Relaxed structures from a DFT study of SiBr2CH3 adsorbed on Mo(110)

They can include metastable forms and reference structures, such as a clean host or a free molecule. Learned potentials proposed many of the starting structures, and made any amorphous part.

A slab (Br2CH3Mo64Si), relaxed in rev-vdW-DF2 with the first 32 atoms held:
71
Lattice="10.9074 0 0 -3.6358 10.2836 0 0 0 25" pbc="T T F"
Mo 0 0 6
Mo 2.727 0 6
Mo 5.454 0 6
Mo 8.181 0 6
Mo -0.909 2.571 6
Mo 1.818 2.571 6
Mo 4.545 2.571 6
Mo 7.272 2.571 6
Mo -1.818 5.142 6
Mo 0.909 5.142 6
Mo 3.636 5.142 6
Mo 6.363 5.142 6
Mo -2.727 7.713 6
Mo 0 7.713 6
Mo 2.727 7.713 6
Mo 5.454 7.713 6
Mo 0.909 1.285 8.226
Mo 3.636 1.285 8.226
Mo 6.363 1.285 8.226
Mo 9.089 1.285 8.226
Mo 0 3.856 8.226
Mo 2.727 3.856 8.226
Mo 5.454 3.856 8.226
Mo 8.181 3.856 8.226
Mo -0.909 6.427 8.226
Mo 1.818 6.427 8.226
Mo 4.545 6.427 8.226
Mo 7.272 6.427 8.226
Mo -1.818 8.998 8.226
Mo 0.909 8.998 8.226
Mo 3.636 8.998 8.226
Mo 6.363 8.998 8.226
Mo 4.569 2.596 10.426
Mo 7.283 2.55 10.449
Mo 8.167 7.681 10.429
Mo 5.455 0 10.471
Mo -0.899 2.577 10.453
Mo 1.819 2.576 10.465
Mo -1.815 5.136 10.477
Mo 0.907 5.148 10.463
Mo 6.371 5.139 10.47
Mo 3.634 5.151 10.461
Mo 0.013 7.72 10.455
Mo 2.702 7.717 10.461
Mo 5.44 7.717 10.467
Mo -0.914 10.279 10.451
Mo 4.543 10.282 10.472
Mo 7.259 10.282 10.477
Mo 3.678 1.345 12.595
Mo 6.318 1.314 12.616
Mo 9.066 1.328 12.636
Mo 0.075 3.799 12.611
Mo 8.224 3.808 12.633
Mo 2.707 3.88 12.614
Mo 5.438 3.859 12.578
Mo -0.865 6.382 12.627
Mo 1.782 6.438 12.607
Mo 4.548 6.396 12.6
Mo 7.179 6.478 12.638
Mo 6.427 8.938 12.639
Mo -1.847 8.958 12.581
Mo 3.575 9.034 12.626
Mo 0.95 1.289 12.673
Mo 0.9 9.02 12.691
Si 2.718 0.009 14.431
Br 8.51 5.522 14.707
Br 5.11 9.919 14.71
C 2.693 0.008 16.32
H 3.719 0.074 16.71
H 2.119 0.87 16.69
H -1.407 9.367 16.692

A slab (Br2CH3Mo64Si), relaxed in rev-vdW-DF2 with the first 32 atoms held:
71
Lattice="10.9074 0 0 -3.6358 10.2836 0 0 0 25" pbc="T T F"
Mo 0 0 6
Mo 2.727 0 6
Mo 5.454 0 6
Mo 8.181 0 6
Mo -0.909 2.571 6
Mo 1.818 2.571 6
Mo 4.545 2.571 6
Mo 7.272 2.571 6
Mo -1.818 5.142 6
Mo 0.909 5.142 6
Mo 3.636 5.142 6
Mo 6.363 5.142 6
Mo -2.727 7.713 6
Mo 0 7.713 6
Mo 2.727 7.713 6
Mo 5.454 7.713 6
Mo 0.909 1.285 8.226
Mo 3.636 1.285 8.226
Mo 6.363 1.285 8.226
Mo 9.089 1.285 8.226
Mo 0 3.856 8.226
Mo 2.727 3.856 8.226
Mo 5.454 3.856 8.226
Mo 8.181 3.856 8.226
Mo -0.909 6.427 8.226
Mo 1.818 6.427 8.226
Mo 4.545 6.427 8.226
Mo 7.272 6.427 8.226
Mo -1.818 8.998 8.226
Mo 0.909 8.998 8.226
Mo 3.636 8.998 8.226
Mo 6.363 8.998 8.226
Mo 3.637 5.151 10.446
Mo 0.008 7.717 10.446
Mo 5.453 0.003 10.462
Mo -0.908 2.572 10.474
Mo 1.805 2.578 10.472
Mo 4.541 2.575 10.458
Mo 7.27 2.571 10.458
Mo -1.807 5.133 10.472
Mo 0.907 5.14 10.498
Mo 6.361 5.14 10.455
Mo -2.722 7.711 10.458
Mo 2.728 7.715 10.462
Mo 5.457 7.713 10.462
Mo -3.635 10.282 10.458
Mo -0.91 10.281 10.455
Mo 4.543 10.281 10.47
Mo 3.672 1.239 12.595
Mo 0.9 1.252 12.587
Mo 6.357 1.282 12.612
Mo 9.066 1.252 12.592
Mo 2.777 3.811 12.614
Mo 8.153 3.837 12.587
Mo 5.438 3.855 12.601
Mo 4.562 6.428 12.596
Mo 7.215 6.447 12.596
Mo -0.968 6.459 12.613
Mo 1.838 6.456 12.62
Mo -1.813 8.982 12.601
Mo 0.903 9.015 12.596
Mo 3.643 9.009 12.595
Mo 6.361 8.992 12.612
Mo -0.008 3.844 12.691
H 2.522 5.826 14.77
H 1.019 6.898 14.775
Br 1.566 3.031 14.888
Br -1.302 5.058 14.886
C 1.738 6.313 15.418
H 2.266 7.051 16.042
Si 0.818 5.013 16.461

A slab (Br2CH3Mo64Si), relaxed in rev-vdW-DF2 with the first 32 atoms held:
71
Lattice="10.9074 0 0 -3.6358 10.2836 0 0 0 25" pbc="T T F"
Mo 0 0 6
Mo 2.727 0 6
Mo 5.454 0 6
Mo 8.181 0 6
Mo -0.909 2.571 6
Mo 1.818 2.571 6
Mo 4.545 2.571 6
Mo 7.272 2.571 6
Mo -1.818 5.142 6
Mo 0.909 5.142 6
Mo 3.636 5.142 6
Mo 6.363 5.142 6
Mo -2.727 7.713 6
Mo 0 7.713 6
Mo 2.727 7.713 6
Mo 5.454 7.713 6
Mo 0.909 1.285 8.226
Mo 3.636 1.285 8.226
Mo 6.363 1.285 8.226
Mo 9.089 1.285 8.226
Mo 0 3.856 8.226
Mo 2.727 3.856 8.226
Mo 5.454 3.856 8.226
Mo 8.181 3.856 8.226
Mo -0.909 6.427 8.226
Mo 1.818 6.427 8.226
Mo 4.545 6.427 8.226
Mo 7.272 6.427 8.226
Mo -1.818 8.998 8.226
Mo 0.909 8.998 8.226
Mo 3.636 8.998 8.226
Mo 6.363 8.998 8.226
Mo 0.903 5.135 10.45
Mo 5.456 7.711 10.449
Mo 2.734 0.005 10.454
Mo 5.453 0.009 10.461
Mo -0.908 2.569 10.463
Mo 1.819 2.571 10.46
Mo 4.544 2.574 10.465
Mo 7.271 2.57 10.469
Mo 3.627 5.147 10.463
Mo 6.358 5.143 10.46
Mo 9.088 5.136 10.463
Mo -2.724 7.715 10.468
Mo 0.002 7.714 10.489
Mo 2.72 7.71 10.471
Mo -3.628 10.28 10.461
Mo 4.546 10.28 10.463
Mo 0.92 1.274 12.598
Mo 3.646 1.288 12.611
Mo 6.363 1.308 12.599
Mo 9.092 1.29 12.61
Mo -0.006 3.849 12.61
Mo 8.178 3.825 12.592
Mo 2.714 3.871 12.596
Mo 5.451 3.853 12.607
Mo -0.88 6.357 12.594
Mo 4.573 6.423 12.601
Mo 7.231 6.43 12.594
Mo -1.867 9.017 12.643
Mo 3.674 9.008 12.574
Mo 6.337 9.014 12.599
Mo 0.871 9.058 12.619
Mo 1.871 6.415 12.653
Br -1.95 7.406 14.868
Br 1.753 7.897 14.936
H 0.287 5.079 15.46
C 0.195 5.433 16.503
Si -0.065 7.308 16.663
H -0.649 4.903 16.976
H 1.116 5.149 17.043

A slab (Br2CH3Mo64Si), relaxed in rev-vdW-DF2 with the first 32 atoms held:
71
Lattice="10.9074 0 0 -3.6358 10.2836 0 0 0 25" pbc="T T F"
Mo 0 0 6
Mo 2.727 0 6
Mo 5.454 0 6
Mo 8.181 0 6
Mo -0.909 2.571 6
Mo 1.818 2.571 6
Mo 4.545 2.571 6
Mo 7.272 2.571 6
Mo -1.818 5.142 6
Mo 0.909 5.142 6
Mo 3.636 5.142 6
Mo 6.363 5.142 6
Mo -2.727 7.713 6
Mo 0 7.713 6
Mo 2.727 7.713 6
Mo 5.454 7.713 6
Mo 0.909 1.285 8.226
Mo 3.636 1.285 8.226
Mo 6.363 1.285 8.226
Mo 9.089 1.285 8.226
Mo 0 3.856 8.226
Mo 2.727 3.856 8.226
Mo 5.454 3.856 8.226
Mo 8.181 3.856 8.226
Mo -0.909 6.427 8.226
Mo 1.818 6.427 8.226
Mo 4.545 6.427 8.226
Mo 7.272 6.427 8.226
Mo -1.818 8.998 8.226
Mo 0.909 8.998 8.226
Mo 3.636 8.998 8.226
Mo 6.363 8.998 8.226
Mo 7.266 2.564 10.45
Mo 0.911 5.14 10.449
Mo -0.001 0.003 10.465
Mo 2.727 -0.001 10.47
Mo 8.181 0 10.46
Mo 1.813 2.572 10.46
Mo 4.544 2.565 10.463
Mo 9.99 2.576 10.463
Mo 3.639 5.145 10.468
Mo 6.364 5.143 10.489
Mo 9.083 5.139 10.472
Mo -2.728 7.722 10.461
Mo 0.001 7.709 10.463
Mo 2.734 7.709 10.461
Mo 5.461 7.718 10.454
Mo 1.819 10.281 10.463
Mo 0.906 1.282 12.607
Mo 3.633 1.254 12.592
Mo 6.357 1.277 12.609
Mo 9.077 1.3 12.595
Mo 5.482 3.786 12.592
Mo 0.028 3.853 12.601
Mo 2.686 3.86 12.595
Mo -0.871 6.437 12.574
Mo 1.791 6.444 12.598
Mo 4.495 6.446 12.642
Mo 7.234 6.486 12.619
Mo -1.818 9.02 12.599
Mo 0.912 9.003 12.61
Mo 3.646 8.987 12.598
Mo 6.372 9.001 12.611
Mo 8.234 3.844 12.654
Br 4.404 4.833 14.864
Br 8.105 5.319 14.94
H 6.649 2.5 15.436
C 6.547 2.841 16.483
Si 6.288 4.714 16.662
H 5.699 2.306 16.943
H 7.463 2.551 17.028
